Relaxed crystal structures

WSCl4 (I4), relaxed in r2SCAN+D4:
{"group": "I4", "cell": {"a": 7.639, "c": 5.72}, "sites": [["W", "2a", 0, 0, 0], ["S", "2a", 0, 0, 0.3644], ["Cl", "8c", 0.073, 0.7192, 0.9017]]}

WSBr4 (I4), relaxed in r2SCAN+D4:
{"group": "I4", "cell": {"a": 8.091, "c": 5.781}, "sites": [["W", "2a", 0, 0, 0], ["S", "2a", 0, 0, 0.3606], ["Br", "8c", 0.0814, 0.7182, 0.8976]]}

WSF4 (I4mm), relaxed in r2SCAN+D4:
{"group": "I4mm", "cell": {"a": 6.369, "c": 5.45}, "sites": [["W", "2a", 0, 0, 0], ["S", "2a", 0, 0, 0.3836], ["F", "8d", 0.2797, 0, 0.9096]]}

WSI4 (I4), relaxed in r2SCAN+D4:
{"group": "I4", "cell": {"a": 8.887, "c": 5.746}, "sites": [["W", "2a", 0, 0, 0], ["S", "2a", 0, 0, 0.3631], ["I", "8c", 0.0849, 0.7199, 0.8915]]}

WSBr4 (I4), relaxed in optB86b-vdW:
{"group": "I4", "cell": {"a": 8.021, "c": 5.671}, "sites": [["W", "2a", 0, 0, 0], ["S", "2a", 0, 0, 0.3707], ["Br", "8c", 0.0856, 0.715, 0.8978]]}

WTeBr4 (I4), relaxed in r2SCAN+D4:
{"group": "I4", "cell": {"a": 8.035, "c": 6.32}, "sites": [["W", "2a", 0, 0, 0], ["Te", "2a", 0, 0, 0.3833], ["Br", "8c", 0.0721, 0.7129, 0.906]]}
